Relaxed surfaces of GeI2Sr3 (C2/m)

Miller indices refer to the conventional cell with roughly a = 8.2 Å, b = 14.2 Å, c = 8.4 Å, beta = 109.2°. A slab's termination, or an adsorbate's site, needn't be the most stable one. Unless it was free, the lattice is the bulk crystal's, which may come from another functional.

A (001) slab (8 Ge, 16 I and 24 Sr atoms), relaxed in r2SCAN+rVV10:
48
Lattice="8.1933 0 0 0 14.1589 0 0 0 31.0627" pbc="T T F"
I 1.71 0 7.928
I 1.062 4.934 7.885
I 1.062 9.225 7.885
Sr 2.451 2.655 9.873
Sr 2.834 7.079 9.863
Sr 2.451 11.504 9.873
Sr 7.297 0 10.046
Sr 6.809 4.515 10.071
Sr 6.809 9.644 10.071
Ge 4.095 4.72 11.501
Ge 4.095 9.439 11.501
I 4.127 0 11.563
Ge 0.003 2.365 11.718
Ge 0.003 11.794 11.718
I 0.031 7.079 11.829
Sr 5.559 2.592 13.218
Sr 5.135 7.079 13.154
Sr 5.559 11.567 13.218
Sr 1.157 0 13.292
Sr 1.577 4.449 13.294
Sr 1.577 9.71 13.294
I 2.802 2.177 15.546
I 6.764 4.902 15.517
I 2.732 7.079 15.504
I 6.764 9.257 15.517
I 2.802 11.982 15.546
I 6.834 0 15.558
Sr 7.989 2.631 17.769
Sr 4.007 4.487 17.845
Sr 0.216 7.079 17.77
Sr 4.007 9.672 17.845
Sr 7.989 11.528 17.769
Sr 4.431 0 17.909
I 1.342 0 19.233
Ge 1.37 4.714 19.344
Ge 1.37 9.445 19.344
I 5.439 7.079 19.5
Ge 5.471 2.36 19.562
Ge 5.471 11.799 19.562
Sr 2.757 2.564 20.992
Sr 2.27 7.079 21.017
Sr 2.757 11.595 20.992
Sr 6.733 0 21.199
Sr 7.115 4.425 21.19
Sr 7.115 9.734 21.19
I 7.857 7.079 23.135
I 0.311 2.146 23.177
I 0.311 12.013 23.177

A (001) slab with CO added as an adsorbate (1 C, 8 Ge, 16 I, 1 O and 24 Sr atoms), relaxed in r2SCAN+rVV10 with the first 27 atoms held:
50
Lattice="8.1933 0 0 0 14.1589 0 0 0 31.0627" pbc="T T F"
I 1.062 4.934 6.635
I 1.062 9.225 6.635
I 1.71 0 6.678
Sr 2.451 2.655 8.623
Sr 2.834 7.079 8.613
Sr 2.451 11.504 8.623
Sr 7.297 0 8.796
Sr 6.809 4.515 8.821
Sr 6.809 9.644 8.821
I 4.127 0 10.313
Ge 4.095 4.72 10.251
Ge 4.095 9.439 10.251
Ge 0.003 2.365 10.468
Ge 0.003 11.794 10.468
I 0.031 7.079 10.579
Sr 5.135 7.079 11.904
Sr 1.157 0 12.042
Sr 5.559 2.592 11.968
Sr 1.577 4.449 12.044
Sr 1.577 9.71 12.044
Sr 5.559 11.567 11.968
I 6.834 0 14.308
I 2.802 2.177 14.296
I 6.764 4.902 14.267
I 2.732 7.079 14.254
I 6.764 9.257 14.267
I 2.802 11.982 14.296
Sr 8.052 2.617 16.465
Sr 3.911 4.573 16.535
Sr 0.176 7.088 16.547
Sr 3.996 9.666 16.626
Sr 7.991 11.551 16.556
Sr 4.433 14.072 16.615
I 1.399 0.059 18.018
Ge 5.53 2.338 18.137
Ge 1.317 4.702 18.114
Ge 1.351 9.445 18.11
I 5.395 7.051 18.28
Ge 5.443 11.794 18.314
Sr 2.221 7.084 19.804
Sr 2.741 11.608 19.768
Sr 2.732 2.683 19.917
Sr 6.743 0.008 20.002
Sr 7.098 9.755 19.965
Sr 6.982 4.443 20.08
C 5.378 2.16 20.177
O 4.953 3.174 20.854
I 7.834 7.117 21.911
I 0.344 2.161 21.98
I 0.308 11.986 21.96

A (001) slab with CO added as an adsorbate (1 C, 8 Ge, 16 I, 1 O and 24 Sr atoms), relaxed in r2SCAN+rVV10 with the first 27 atoms held:
50
Lattice="8.1933 0 0 0 14.1589 0 0 0 31.0627" pbc="T T F"
I 1.062 4.934 6.635
I 1.062 9.225 6.635
I 1.71 0 6.678
Sr 2.451 2.655 8.623
Sr 2.834 7.079 8.613
Sr 2.451 11.504 8.623
Sr 7.297 0 8.796
Sr 6.809 4.515 8.821
Sr 6.809 9.644 8.821
I 4.127 0 10.313
Ge 4.095 4.72 10.251
Ge 4.095 9.439 10.251
Ge 0.003 2.365 10.468
Ge 0.003 11.794 10.468
I 0.031 7.079 10.579
Sr 5.135 7.079 11.904
Sr 1.157 0 12.042
Sr 5.559 2.592 11.968
Sr 1.577 4.449 12.044
Sr 1.577 9.71 12.044
Sr 5.559 11.567 11.968
I 6.834 0 14.308
I 2.802 2.177 14.296
I 6.764 4.902 14.267
I 2.732 7.079 14.254
I 6.764 9.257 14.267
I 2.802 11.982 14.296
Sr 7.977 2.65 16.513
Sr 7.977 11.507 16.513
Sr 4.456 -0.001 16.598
Sr 3.971 4.461 16.641
Sr 0.221 7.079 16.552
Sr 3.972 9.696 16.641
I 1.339 -0.001 17.76
Ge 1.349 4.692 18.131
Ge 1.35 9.465 18.131
Ge 5.453 2.301 18.347
I 5.415 7.078 18.256
Ge 5.453 11.856 18.346
Sr 2.738 2.441 19.795
Sr 2.246 7.079 19.8
Sr 2.739 11.717 19.796
Sr 6.939 -0.001 19.958
Sr 7.103 4.412 19.982
Sr 7.103 9.745 19.982
C 4.452 -0.001 20.232
O 3.276 -0.001 20.512
I 7.817 7.078 21.9
I 0.277 2.21 21.999
I 0.276 11.947 22

A (001) slab with CO added as an adsorbate (1 C, 8 Ge, 16 I, 1 O and 24 Sr atoms), relaxed in r2SCAN+rVV10 with the first 27 atoms held:
50
Lattice="8.1933 0 0 0 14.1589 0 0 0 31.0627" pbc="T T F"
I 1.062 4.934 6.635
I 1.062 9.225 6.635
I 1.71 0 6.678
Sr 2.451 2.655 8.623
Sr 2.834 7.079 8.613
Sr 2.451 11.504 8.623
Sr 7.297 0 8.796
Sr 6.809 4.515 8.821
Sr 6.809 9.644 8.821
I 4.127 0 10.313
Ge 4.095 4.72 10.251
Ge 4.095 9.439 10.251
Ge 0.003 2.365 10.468
Ge 0.003 11.794 10.468
I 0.031 7.079 10.579
Sr 5.135 7.079 11.904
Sr 1.157 0 12.042
Sr 5.559 2.592 11.968
Sr 1.577 4.449 12.044
Sr 1.577 9.71 12.044
Sr 5.559 11.567 11.968
I 6.834 0 14.308
I 2.802 2.177 14.296
I 6.764 4.902 14.267
I 2.732 7.079 14.254
I 6.764 9.257 14.267
I 2.802 11.982 14.296
Sr 7.943 2.672 16.486
Sr 8.122 11.536 16.455
Sr 3.928 4.44 16.636
Sr 0.293 7.173 16.6
Sr 4.113 9.701 16.647
Sr 4.319 14.105 16.58
I 1.068 0.102 17.911
Ge 1.34 4.687 18.181
I 5.464 6.998 18.243
Ge 1.521 9.56 18.16
Ge 5.669 11.819 18.24
Ge 5.378 2.234 18.355
C 4.316 0.477 18.981
Sr 2.998 12.171 19.668
Sr 2.318 7.139 19.813
Sr 2.624 2.407 19.915
Sr 7.077 4.469 20
Sr 7.279 9.852 19.977
Sr 6.667 14.087 20.22
O 4.142 0.345 20.284
I 7.851 7.121 21.887
I 0.498 12.086 21.964
I 0.106 2.237 22.068
